Relaxed structures: Pm-3m MgAg(100) on I-42m NiSi3P4(100)

10 cells of MgAg(100) on 2 of NiSi3P4(100), with [03-1] along [010]; the film is strained by −0.5% and −0.8% in the plane and +1.1% along its normal. The learned potential PET-MAD placed the film on the substrate, for up to three pairs of terminations. DFT then relaxed up to 6 Å on each side of the interface, with the rest of the substrate held and the rest of the film rigid, and the same atoms of each slab alone.

The interface (40 Ag, 40 Mg, 18 Ni, 72 P and 54 Si atoms), relaxed in r2SCAN+rVV10:
224
Lattice="10.3096 0 0 0 10.3379 0 0 0 50.4" pbc="T T F"
P 4.309 2.112 7.319
P 9.464 2.112 7.319
P 0.665 3.817 7.297
P 5.82 3.817 7.297
Si 2.992 7.216 8.251
Si 8.147 7.216 8.251
Si 2.526 2.878 8.476
Si 7.68 2.878 8.476
Si 4.815 5.405 8.674
Si 9.97 5.405 8.674
Ni 4.633 0.559 8.812
Ni 9.788 0.559 8.812
P 1.307 1.265 9.614
P 6.462 1.265 9.614
P 3.951 8.951 9.589
P 9.106 8.951 9.589
P 1.39 6.361 9.8
P 6.545 6.361 9.8
P 3.64 4.067 10.075
P 8.795 4.067 10.075
Si 2.655 10.29 10.907
Si 7.809 10.29 10.907
Si 5.049 2.52 10.95
Si 10.204 2.52 10.95
Si 0.144 7.797 11.004
Si 5.299 7.797 11.004
Ni 2.431 5.259 11.365
Ni 7.586 5.259 11.365
P 1.215 3.823 12.324
P 6.37 3.823 12.324
P 3.898 6.489 12.302
P 9.053 6.489 12.302
P 3.894 1.187 12.355
P 9.049 1.187 12.355
P 1.304 9.158 12.367
P 6.459 9.158 12.367
Ni 0 0 13.614
Ni 5.155 0 13.614
Si 2.577 2.584 13.614
Si 7.732 2.584 13.614
Si 0 5.169 13.614
Si 5.155 5.169 13.614
Si 2.577 7.753 13.614
Si 7.732 7.753 13.614
P 1.245 1.228 14.859
P 6.4 1.228 14.859
P 3.823 3.942 14.946
P 8.977 3.942 14.946
P 1.332 6.396 14.946
P 6.487 6.396 14.946
P 3.91 9.11 14.859
P 9.064 9.11 14.859
Si 2.577 0 16.191
Si 7.732 0 16.191
Si 0 2.584 16.191
Si 5.155 2.584 16.191
Ni 2.577 5.169 16.191
Ni 7.732 5.169 16.191
Si 0 7.753 16.191
Si 5.155 7.753 16.191
P 1.332 3.942 17.436
P 6.487 3.942 17.436
P 3.823 6.396 17.436
P 8.977 6.396 17.436
P 3.91 1.228 17.523
P 9.064 1.228 17.523
P 1.245 9.11 17.523
P 6.4 9.11 17.523
Ni 0 0 18.768
Ni 5.155 0 18.768
Si 2.577 2.584 18.768
Si 7.732 2.584 18.768
Si 0 5.169 18.768
Si 5.155 5.169 18.768
Si 2.577 7.753 18.768
Si 7.732 7.753 18.768
P 1.245 1.228 20.014
P 6.4 1.228 20.014
P 3.91 9.11 20.014
P 9.064 9.11 20.014
P 3.823 3.942 20.101
P 8.977 3.942 20.101
P 1.332 6.396 20.101
P 6.487 6.396 20.101
Si 2.577 0 21.346
Si 7.732 0 21.346
Si 0 2.584 21.346
Si 5.155 2.584 21.346
Ni 2.577 5.169 21.346
Ni 7.732 5.169 21.346
Si 0 7.753 21.346
Si 5.155 7.753 21.346
P 1.332 3.942 22.591
P 6.487 3.942 22.591
P 3.823 6.396 22.591
P 8.977 6.396 22.591
P 3.91 1.228 22.678
P 9.064 1.228 22.678
P 1.245 9.11 22.678
P 6.4 9.11 22.678
Ni 0 0 23.923
Ni 5.155 0 23.923
Si 2.577 2.584 23.923
Si 7.732 2.584 23.923
Si 0 5.169 23.923
Si 5.155 5.169 23.923
Si 2.577 7.753 23.923
Si 7.732 7.753 23.923
P 1.261 1.219 25.156
P 6.384 1.234 25.156
P 1.37 6.385 25.24
P 6.506 6.395 25.238
P 3.935 9.081 25.189
P 9.076 9.104 25.192
P 8.959 3.944 25.262
P 3.78 3.951 25.279
Si 5.089 2.545 26.495
Si 10.296 2.565 26.47
Ni 7.734 5.191 26.501
Si 0.08 7.726 26.504
Si 5.208 7.707 26.54
Si 2.555 10.297 26.498
Si 7.674 10.325 26.499
Ni 2.575 5.197 26.56
P 6.367 3.974 27.649
P 1.236 3.965 27.731
P 9.023 6.452 27.718
P 9.048 1.198 27.802
P 3.832 6.457 27.823
P 3.875 1.131 27.887
P 1.336 9.032 27.902
P 6.481 9.028 27.909
Si 7.607 2.611 28.924
Si 2.33 2.425 28.969
Si 8.402 8.24 29.024
Si 3.355 8.396 29.009
Ni 10.01 9.966 29.05
Si 5.158 5.172 29.193
Si 0 5.256 29.165
Ni 4.98 10.046 29.158
P 6.644 1.104 30.245
P 0.849 1.186 30.178
P 3.775 3.622 30.217
P 8.504 4.25 30.218
Mg 7.061 6.615 30.874
Mg 1.239 9.073 31.089
Mg 8.392 9.82 31.219
Mg 6.099 3.533 31.508
Mg 4.154 8.029 31.574
Mg 9.62 2.628 31.727
Mg 0.084 5.987 31.68
Mg 4.873 0.572 31.826
Mg 2.993 5.148 31.933
Mg 2.214 1.988 32.026
Ag 6.37 8.788 33.141
Ag 7.318 1.533 33.151
Ag 8.241 4.91 33.186
Ag 5.394 5.894 33.191
Ag 9.285 8.008 33.217
Ag 1.97 7.235 33.272
Ag 10.244 0.506 33.399
Ag 2.904 9.978 33.419
Ag 1.034 3.97 33.522
Ag 4.22 2.845 33.567
Mg 9.258 2.762 34.933
Mg 4.205 7.951 34.934
Mg 5.203 0.648 34.963
Mg 6.296 3.817 34.96
Mg 3.16 4.972 35.019
Mg 10.28 5.96 35.004
Mg 7.27 6.908 35.011
Mg 8.195 9.968 35.012
Mg 2.045 1.769 35.066
Mg 1 8.988 35.133
Ag 0.017 0.726 36.685
Ag 7.234 1.76 36.685
Ag 4.141 2.794 36.685
Ag 1.048 3.828 36.685
Ag 8.265 4.862 36.685
Ag 5.172 5.895 36.685
Ag 2.079 6.929 36.685
Ag 9.296 7.963 36.685
Ag 6.203 8.997 36.685
Ag 3.11 10.03 36.685
Mg 5.172 0.726 38.346
Mg 2.079 1.76 38.346
Mg 9.296 2.794 38.346
Mg 6.203 3.828 38.346
Mg 3.11 4.862 38.346
Mg 0.017 5.895 38.346
Mg 7.234 6.929 38.346
Mg 4.141 7.963 38.346
Mg 1.048 8.997 38.346
Mg 8.265 10.03 38.346
Ag 0.015 0.725 39.978
Ag 7.232 1.759 39.978
Ag 4.139 2.793 39.978
Ag 1.046 3.827 39.978
Ag 8.263 4.861 39.978
Ag 5.17 5.894 39.978
Ag 2.077 6.928 39.978
Ag 9.294 7.962 39.978
Ag 6.201 8.996 39.978
Ag 3.108 10.029 39.978
Mg 5.17 0.727 41.656
Mg 2.077 1.76 41.656
Mg 9.293 2.794 41.656
Mg 6.201 3.828 41.656
Mg 3.108 4.862 41.656
Mg 0.015 5.896 41.656
Mg 7.231 6.929 41.656
Mg 4.139 7.963 41.656
Mg 1.046 8.997 41.656
Mg 8.262 10.031 41.656
Ag 0.014 0.725 43.226
Ag 7.23 1.758 43.226
Ag 4.138 2.792 43.226
Ag 1.045 3.826 43.226
Ag 8.261 4.86 43.226
Ag 5.169 5.894 43.226
Ag 2.076 6.927 43.226
Ag 9.292 7.961 43.226
Ag 6.2 8.995 43.226
Ag 3.107 10.029 43.226

The strained slab of Pm-3m MgAg(100) alone (40 Ag and 40 Mg atoms), relaxed in r2SCAN+rVV10:
80
Lattice="10.3096 0 0 0 10.3379 0 0 0 25.6" pbc="T T F"
Mg 5.168 0.705 6.939
Mg 2.075 1.74 6.939
Mg 9.292 2.773 6.939
Mg 6.199 3.807 6.939
Mg 3.106 4.841 6.939
Mg 0.013 5.875 6.939
Mg 7.23 6.908 6.939
Mg 4.137 7.943 6.939
Mg 1.044 8.976 6.939
Mg 8.26 10.01 6.939
Ag 0.014 0.706 8.527
Ag 7.23 1.74 8.527
Ag 4.137 2.773 8.528
Ag 1.044 3.807 8.528
Ag 8.261 4.84 8.527
Ag 5.168 5.875 8.527
Ag 2.075 6.908 8.528
Ag 9.291 7.942 8.528
Ag 6.199 8.975 8.528
Ag 3.105 10.01 8.528
Mg 5.168 0.706 10.285
Mg 2.075 1.74 10.285
Mg 9.292 2.773 10.285
Mg 6.199 3.807 10.285
Mg 3.106 4.841 10.285
Mg 0.013 5.875 10.285
Mg 7.23 6.908 10.285
Mg 4.137 7.942 10.285
Mg 1.044 8.976 10.285
Mg 8.261 10.01 10.285
Ag 0.013 0.706 11.969
Ag 7.23 1.739 11.969
Ag 4.137 2.773 11.969
Ag 1.044 3.807 11.969
Ag 8.261 4.841 11.969
Ag 5.168 5.874 11.969
Ag 2.075 6.908 11.969
Ag 9.291 7.942 11.969
Ag 6.199 8.976 11.969
Ag 3.106 10.01 11.969
Mg 5.168 0.706 13.63
Mg 2.075 1.739 13.63
Mg 9.291 2.773 13.63
Mg 6.199 3.807 13.63
Mg 3.106 4.841 13.63
Mg 0.013 5.874 13.63
Mg 7.23 6.908 13.63
Mg 4.137 7.942 13.63
Mg 1.044 8.976 13.63
Mg 8.261 10.01 13.63
Ag 0.011 0.705 15.262
Ag 7.228 1.738 15.262
Ag 4.135 2.772 15.262
Ag 1.042 3.806 15.262
Ag 8.259 4.84 15.262
Ag 5.166 5.873 15.262
Ag 2.073 6.907 15.262
Ag 9.29 7.941 15.262
Ag 6.197 8.975 15.262
Ag 3.104 10.008 15.262
Mg 5.165 0.706 16.94
Mg 2.073 1.739 16.94
Mg 9.289 2.773 16.94
Mg 6.197 3.807 16.94
Mg 3.104 4.841 16.94
Mg 0.011 5.875 16.94
Mg 7.227 6.908 16.94
Mg 4.135 7.942 16.94
Mg 1.042 8.976 16.94
Mg 8.258 10.01 16.94
Ag 0.01 0.704 18.51
Ag 7.226 1.738 18.51
Ag 4.133 2.771 18.51
Ag 1.041 3.805 18.51
Ag 8.257 4.839 18.51
Ag 5.164 5.873 18.51
Ag 2.071 6.906 18.51
Ag 9.288 7.94 18.51
Ag 6.195 8.974 18.51
Ag 3.103 10.008 18.51

The interface (40 Ag, 40 Mg, 18 Ni, 72 P and 54 Si atoms), relaxed in r2SCAN+rVV10:
224
Lattice="10.3096 0 0 0 10.3379 0 0 0 50.4" pbc="T T F"
P 1.704 4.576 7.341
P 6.859 4.576 7.341
P 3.296 6.228 7.405
P 8.451 6.228 7.405
Si 2.792 2.784 8.397
Si 7.947 2.784 8.397
Si 5.099 5.339 8.673
Si 10.254 5.339 8.673
Si 2.261 7.88 8.743
Si 7.415 7.88 8.743
Ni 0.871 9.695 9.073
Ni 6.026 9.695 9.073
P 1.3 1.422 9.632
P 6.455 1.422 9.632
P 4.037 9.041 9.732
P 9.192 9.041 9.732
P 3.863 3.975 10.006
P 9.018 3.975 10.006
P 1.308 6.384 10.154
P 6.463 6.384 10.154
Si 2.551 10.32 10.919
Si 7.705 10.32 10.919
Si 5.148 2.533 11.131
Si 10.303 2.533 11.131
Si 0.029 7.822 11.24
Si 5.184 7.822 11.24
Ni 2.603 5.135 11.32
Ni 7.757 5.135 11.32
P 3.869 1.187 12.446
P 9.023 1.187 12.446
P 1.305 3.881 12.43
P 6.46 3.881 12.43
P 3.838 6.439 12.45
P 8.993 6.439 12.45
P 1.314 9.171 12.498
P 6.469 9.171 12.498
Ni 0 0 13.738
Ni 5.155 0 13.738
Si 2.577 2.584 13.738
Si 7.732 2.584 13.738
Si 0 5.169 13.738
Si 5.155 5.169 13.738
Si 2.577 7.753 13.738
Si 7.732 7.753 13.738
P 1.245 1.228 14.983
P 6.4 1.228 14.983
P 3.91 9.11 14.983
P 9.064 9.11 14.983
P 3.823 3.942 15.07
P 8.977 3.942 15.07
P 1.332 6.396 15.07
P 6.487 6.396 15.07
Si 2.577 0 16.315
Si 7.732 0 16.315
Si 0 2.584 16.315
Si 5.155 2.584 16.315
Ni 2.577 5.169 16.315
Ni 7.732 5.169 16.315
Si 0 7.753 16.315
Si 5.155 7.753 16.315
P 3.91 1.228 17.647
P 9.064 1.228 17.647
P 1.332 3.942 17.561
P 6.487 3.942 17.561
P 3.823 6.396 17.561
P 8.977 6.396 17.561
P 1.245 9.11 17.647
P 6.4 9.11 17.647
Ni 0 0 18.893
Ni 5.155 0 18.893
Si 2.577 2.584 18.893
Si 7.732 2.584 18.893
Si 0 5.169 18.893
Si 5.155 5.169 18.893
Si 2.577 7.753 18.893
Si 7.732 7.753 18.893
P 1.245 1.228 20.138
P 6.4 1.228 20.138
P 3.91 9.11 20.138
P 9.064 9.11 20.138
P 3.823 3.942 20.225
P 8.977 3.942 20.225
P 1.332 6.396 20.225
P 6.487 6.396 20.225
Si 2.577 0 21.47
Si 7.732 0 21.47
Si 0 2.584 21.47
Si 5.155 2.584 21.47
Ni 2.577 5.169 21.47
Ni 7.732 5.169 21.47
Si 0 7.753 21.47
Si 5.155 7.753 21.47
P 1.332 3.942 22.715
P 6.487 3.942 22.715
P 3.823 6.396 22.715
P 8.977 6.396 22.715
P 3.91 1.228 22.802
P 9.064 1.228 22.802
P 1.245 9.11 22.802
P 6.4 9.11 22.802
Ni 0 0 24.047
Ni 5.155 0 24.047
Si 2.577 2.584 24.047
Si 7.732 2.584 24.047
Si 0 5.169 24.047
Si 5.155 5.169 24.047
Si 2.577 7.753 24.047
Si 7.732 7.753 24.047
P 1.229 1.24 25.282
P 6.444 1.175 25.337
P 6.527 6.397 25.347
P 3.905 9.091 25.274
P 9.014 9.182 25.336
P 3.829 3.9 25.367
P 8.986 3.916 25.366
P 1.267 6.477 25.384
Ni 2.513 5.142 26.5
Si 5.157 2.513 26.613
Si 10.278 2.568 26.644
Ni 7.786 5.196 26.58
Si 5.206 7.738 26.574
Si 2.553 10.32 26.581
Si 10.273 7.891 26.677
Si 7.741 0.016 26.839
P 6.507 3.929 27.729
P 3.8 6.379 27.654
P 1.328 3.928 27.792
P 8.965 6.48 27.841
P 3.866 1.141 27.948
P 6.301 9.06 28.112
P 1.23 9.251 28.076
P 9.157 1.285 28.231
Si 2.164 2.206 29.041
Si 4.959 4.955 28.976
Si 3.03 8.092 28.952
Si 0.14 5.34 29.078
Ni 4.543 9.771 29.136
Si 7.603 2.672 29.307
Si 7.703 7.718 29.34
Ni 0.561 0.576 29.507
P 4.021 3.266 30.22
P 1.784 6.536 30.196
P 8.928 4.289 30.421
P 5.985 6.348 30.4
Mg 5.727 1.026 30.927
Mg 8.727 9.785 31.186
Mg 4.676 8.351 31.299
Mg 10.017 2.326 31.405
Mg 1.335 8.889 31.352
Mg 2.514 1.389 31.58
Mg 6.536 3.959 31.637
Mg 3.222 4.993 31.792
Mg 7.888 6.904 31.951
Mg 0.393 5.811 32.101
Ag 7.619 1.639 33.127
Ag 0.361 0.496 33.222
Ag 4.545 2.628 33.236
Ag 6.657 9.169 33.174
Ag 5.475 6.022 33.254
Ag 3.653 9.96 33.263
Ag 1.403 3.556 33.386
Ag 8.69 4.578 33.397
Ag 2.681 7.156 33.411
Ag 9.815 8.041 33.436
Mg 6.57 3.778 34.927
Mg 3.521 4.801 34.933
Mg 5.62 0.716 35.002
Mg 2.528 1.648 34.98
Mg 9.69 2.619 35
Mg 0.484 5.835 35.035
Mg 7.665 6.879 34.979
Mg 4.688 7.993 35.03
Mg 1.512 8.997 35.045
Mg 8.643 9.994 35.012
Ag 0.455 0.675 36.67
Ag 7.672 1.709 36.67
Ag 4.579 2.743 36.67
Ag 1.486 3.777 36.67
Ag 8.703 4.81 36.67
Ag 5.61 5.844 36.67
Ag 2.517 6.878 36.67
Ag 9.734 7.912 36.67
Ag 6.641 8.945 36.67
Ag 3.548 9.979 36.67
Mg 5.61 0.675 38.331
Mg 2.517 1.709 38.331
Mg 9.734 2.743 38.331
Mg 6.641 3.777 38.331
Mg 3.548 4.81 38.331
Mg 0.455 5.844 38.331
Mg 7.672 6.878 38.331
Mg 4.579 7.912 38.331
Mg 1.486 8.945 38.331
Mg 8.703 9.979 38.331
Ag 0.454 0.674 39.963
Ag 7.67 1.708 39.963
Ag 4.577 2.742 39.963
Ag 1.485 3.776 39.963
Ag 8.701 4.809 39.963
Ag 5.608 5.843 39.963
Ag 2.515 6.877 39.963
Ag 9.732 7.911 39.963
Ag 6.639 8.944 39.963
Ag 3.546 9.978 39.963
Mg 5.608 0.675 41.641
Mg 2.515 1.709 41.641
Mg 9.732 2.743 41.641
Mg 6.639 3.777 41.641
Mg 3.546 4.811 41.641
Mg 0.453 5.844 41.641
Mg 7.67 6.878 41.641
Mg 4.577 7.912 41.641
Mg 1.484 8.946 41.641
Mg 8.701 9.979 41.641
Ag 0.452 0.673 43.211
Ag 7.669 1.707 43.211
Ag 4.576 2.741 43.211
Ag 1.483 3.775 43.211
Ag 8.7 4.809 43.211
Ag 5.607 5.842 43.211
Ag 2.514 6.876 43.211
Ag 9.731 7.91 43.211
Ag 6.638 8.944 43.211
Ag 3.545 9.977 43.211

The interface (40 Ag, 40 Mg, 18 Ni, 72 P and 54 Si atoms), relaxed in r2SCAN+rVV10:
224
Lattice="10.3096 0 0 0 10.3379 0 0 0 50.4" pbc="T T F"
P 4.309 2.112 7.44
P 9.464 2.112 7.44
P 0.665 3.817 7.419
P 5.82 3.817 7.419
Si 2.992 7.216 8.372
Si 8.147 7.216 8.372
Si 2.526 2.878 8.597
Si 7.68 2.878 8.597
Si 4.815 5.405 8.795
Si 9.97 5.405 8.795
Ni 4.633 0.559 8.933
Ni 9.788 0.559 8.933
P 1.307 1.265 9.735
P 6.462 1.265 9.735
P 3.951 8.951 9.71
P 9.106 8.951 9.71
P 1.39 6.361 9.922
P 6.545 6.361 9.922
P 3.64 4.067 10.196
P 8.795 4.067 10.196
Si 2.655 10.29 11.028
Si 7.809 10.29 11.028
Si 5.049 2.52 11.071
Si 10.204 2.52 11.071
Si 0.144 7.797 11.126
Si 5.299 7.797 11.126
Ni 2.431 5.259 11.486
Ni 7.586 5.259 11.486
P 1.215 3.823 12.445
P 6.37 3.823 12.445
P 3.898 6.489 12.424
P 9.053 6.489 12.424
P 3.894 1.187 12.476
P 9.049 1.187 12.476
P 1.304 9.158 12.488
P 6.459 9.158 12.488
Ni 0 0 13.735
Ni 5.155 0 13.735
Si 2.577 2.584 13.735
Si 7.732 2.584 13.735
Si 0 5.169 13.735
Si 5.155 5.169 13.735
Si 2.577 7.753 13.735
Si 7.732 7.753 13.735
P 1.245 1.228 14.98
P 6.4 1.228 14.98
P 3.91 9.11 14.98
P 9.064 9.11 14.98
P 3.823 3.942 15.067
P 8.977 3.942 15.067
P 1.332 6.396 15.067
P 6.487 6.396 15.067
Si 2.577 0 16.312
Si 7.732 0 16.312
Si 0 2.584 16.312
Si 5.155 2.584 16.312
Ni 2.577 5.169 16.312
Ni 7.732 5.169 16.312
Si 0 7.753 16.312
Si 5.155 7.753 16.312
P 3.91 1.228 17.645
P 9.064 1.228 17.645
P 1.332 3.942 17.558
P 6.487 3.942 17.558
P 3.823 6.396 17.558
P 8.977 6.396 17.558
P 1.245 9.11 17.645
P 6.4 9.11 17.645
Ni 0 0 18.89
Ni 5.155 0 18.89
Si 2.577 2.584 18.89
Si 7.732 2.584 18.89
Si 0 5.169 18.89
Si 5.155 5.169 18.89
Si 2.577 7.753 18.89
Si 7.732 7.753 18.89
P 1.245 1.228 20.135
P 6.4 1.228 20.135
P 3.91 9.11 20.135
P 9.064 9.11 20.135
P 3.823 3.942 20.222
P 8.977 3.942 20.222
P 1.332 6.396 20.222
P 6.487 6.396 20.222
Si 2.577 0 21.467
Si 7.732 0 21.467
Si 0 2.584 21.467
Si 5.155 2.584 21.467
Ni 2.577 5.169 21.467
Ni 7.732 5.169 21.467
Si 0 7.753 21.467
Si 5.155 7.753 21.467
P 1.332 3.942 22.712
P 6.487 3.942 22.712
P 3.823 6.396 22.712
P 8.977 6.396 22.712
P 3.91 1.228 22.799
P 9.064 1.228 22.799
P 1.245 9.11 22.799
P 6.4 9.11 22.799
Ni 0 0 24.045
Ni 5.155 0 24.045
Si 2.577 2.584 24.045
Si 7.732 2.584 24.045
Si 0 5.169 24.045
Si 5.155 5.169 24.045
Si 2.577 7.753 24.045
Si 7.732 7.753 24.045
P 1.244 1.225 25.277
P 6.386 1.244 25.278
P 3.916 9.112 25.32
P 9.078 9.088 25.302
P 3.823 3.941 25.391
P 8.934 3.955 25.384
P 1.361 6.384 25.366
P 6.512 6.397 25.356
Si 5.157 2.595 26.65
Si 10.267 2.568 26.581
Ni 2.614 5.202 26.633
Ni 7.713 5.184 26.649
Si 0.037 7.699 26.641
Si 5.221 7.737 26.63
Si 7.687 10.32 26.589
Si 2.539 0.004 26.652
P 1.23 3.977 27.77
P 9.025 1.175 27.914
P 6.419 3.989 27.901
P 8.959 6.439 27.895
P 3.878 6.459 27.876
P 3.876 1.248 27.999
P 1.327 9.005 28.024
P 6.468 9.073 28.011
Si 2.341 2.549 29.11
Si 7.646 2.533 29.136
Si 3.331 8.339 29.135
Ni 10.047 9.995 29.145
Si 8.414 8.303 29.158
Ni 4.932 10.109 29.225
Si 0.018 5.236 29.254
Si 5.151 5.244 29.372
P 1.262 0.819 30.258
P 9.191 3.619 30.335
P 3.339 4.199 30.368
P 6.295 1.315 30.465
Ag 6.935 6.611 30.647
Ag 1.729 6.284 30.653
Ag 6.586 9.252 31.077
Ag 4.259 7.187 31.334
Ag 10.107 8.359 31.3
Ag 9.032 0.834 31.359
Ag 3.141 9.746 31.366
Ag 5.151 3.179 31.812
Ag 2.227 2.311 31.999
Ag 7.776 4.422 32.062
Mg 10.162 3.339 33.012
Mg 0.893 0.191 33.105
Mg 2.999 4.654 33.07
Mg 1.962 7.579 33.116
Mg 7.134 1.975 33.162
Mg 9.23 6.477 33.154
Mg 5.912 5.714 33.288
Mg 8.198 9.423 33.317
Mg 4.137 1.146 33.443
Mg 5.12 8.656 33.391
Ag 9.22 1.315 34.838
Ag 1.932 2.394 34.814
Ag 5.083 3.411 34.775
Ag 8.144 4.398 34.842
Ag 0.939 5.416 34.825
Ag 3.935 6.522 34.935
Ag 10.265 8.501 34.903
Ag 2.913 9.526 34.91
Ag 7.177 7.491 35.011
Ag 6.164 0.248 35.052
Mg 0.941 0.269 36.595
Mg 4.034 1.302 36.595
Mg 7.127 2.336 36.595
Mg 10.219 3.37 36.595
Mg 3.003 4.404 36.595
Mg 6.096 5.437 36.595
Mg 9.188 6.471 36.595
Mg 1.972 7.505 36.595
Mg 5.065 8.539 36.595
Mg 8.158 9.573 36.595
Ag 6.096 0.269 38.256
Ag 9.188 1.302 38.256
Ag 1.972 2.336 38.256
Ag 5.065 3.37 38.256
Ag 8.158 4.404 38.256
Ag 0.941 5.437 38.256
Ag 4.034 6.471 38.256
Ag 7.127 7.505 38.256
Ag 10.219 8.539 38.256
Ag 3.003 9.573 38.256
Mg 0.941 0.268 39.872
Mg 4.034 1.302 39.872
Mg 7.126 2.336 39.872
Mg 10.219 3.369 39.872
Mg 3.002 4.403 39.872
Mg 6.095 5.437 39.872
Mg 9.188 6.471 39.872
Mg 1.972 7.505 39.872
Mg 5.064 8.538 39.872
Mg 8.157 9.572 39.872
Ag 6.095 0.27 41.552
Ag 9.188 1.304 41.552
Ag 1.971 2.337 41.552
Ag 5.064 3.371 41.552
Ag 8.157 4.405 41.552
Ag 0.94 5.439 41.552
Ag 4.033 6.473 41.552
Ag 7.126 7.507 41.552
Ag 10.219 8.54 41.552
Ag 3.002 9.574 41.552
Mg 0.939 0.27 43.114
Mg 4.032 1.303 43.114
Mg 7.125 2.337 43.114
Mg 10.217 3.371 43.114
Mg 3.001 4.405 43.114
Mg 6.094 5.438 43.114
Mg 9.187 6.472 43.114
Mg 1.97 7.506 43.114
Mg 5.063 8.54 43.114
Mg 8.156 9.574 43.114

The strained slab of Pm-3m MgAg(100) alone (40 Ag and 40 Mg atoms), relaxed in r2SCAN+rVV10:
80
Lattice="10.3096 0 0 0 10.3379 0 0 0 25.6" pbc="T T F"
Ag 6.1 0.274 6.988
Ag 9.193 1.308 6.988
Ag 1.976 2.342 6.988
Ag 5.069 3.376 6.988
Ag 8.162 4.409 6.988
Ag 0.945 5.443 6.988
Ag 4.038 6.477 6.988
Ag 7.13 7.511 6.988
Ag 10.223 8.544 6.988
Ag 3.007 9.578 6.988
Mg 0.945 0.274 8.555
Mg 4.038 1.308 8.555
Mg 7.131 2.341 8.555
Mg 10.224 3.375 8.555
Mg 3.007 4.409 8.555
Mg 6.1 5.443 8.555
Mg 9.193 6.477 8.555
Mg 1.976 7.51 8.555
Mg 5.069 8.544 8.555
Mg 8.162 9.578 8.555
Ag 6.1 0.274 10.298
Ag 9.193 1.308 10.298
Ag 1.976 2.341 10.298
Ag 5.069 3.375 10.298
Ag 8.162 4.409 10.298
Ag 0.945 5.443 10.298
Ag 4.038 6.477 10.298
Ag 7.131 7.511 10.298
Ag 10.224 8.544 10.298
Ag 3.007 9.578 10.298
Mg 0.945 0.274 11.98
Mg 4.038 1.308 11.98
Mg 7.131 2.341 11.98
Mg 10.224 3.375 11.98
Mg 3.007 4.409 11.98
Mg 6.1 5.443 11.98
Mg 9.193 6.476 11.98
Mg 1.976 7.51 11.98
Mg 5.069 8.544 11.98
Mg 8.162 9.578 11.98
Ag 6.1 0.274 13.641
Ag 9.193 1.308 13.641
Ag 1.976 2.341 13.641
Ag 5.069 3.375 13.641
Ag 8.162 4.409 13.641
Ag 0.945 5.443 13.641
Ag 4.038 6.476 13.641
Ag 7.131 7.51 13.641
Ag 10.224 8.544 13.641
Ag 3.007 9.578 13.641
Mg 0.945 0.273 15.257
Mg 4.038 1.307 15.257
Mg 7.131 2.341 15.257
Mg 10.224 3.375 15.257
Mg 3.007 4.409 15.257
Mg 6.1 5.442 15.257
Mg 9.193 6.476 15.257
Mg 1.976 7.51 15.257
Mg 5.069 8.544 15.257
Mg 8.162 9.577 15.257
Ag 6.1 0.275 16.938
Ag 9.193 1.309 16.938
Ag 1.976 2.343 16.938
Ag 5.069 3.377 16.938
Ag 8.162 4.41 16.938
Ag 0.945 5.444 16.938
Ag 4.038 6.478 16.938
Ag 7.131 7.512 16.938
Ag 10.224 8.546 16.938
Ag 3.007 9.579 16.938
Mg 0.943 0.275 18.5
Mg 4.036 1.309 18.5
Mg 7.129 2.342 18.5
Mg 10.222 3.376 18.5
Mg 3.005 4.41 18.5
Mg 6.098 5.444 18.5
Mg 9.191 6.478 18.5
Mg 1.974 7.511 18.5
Mg 5.067 8.545 18.5
Mg 8.16 9.579 18.5
